Relaxed crystal structures

InAlN2 (Pna21), relaxed in HSE06:
{"group": "Pna2_1", "cell": {"a": 5.707, "b": 6.63, "c": 5.345}, "sites": [["In", "4a", 0.0912, 0.1235, 0], ["Al", "4a", 0.0761, 0.6256, 0.0028], ["N", "4a", 0.06, 0.604, 0.3554], ["N", "4a", 0.1037, 0.1462, 0.4054]]}
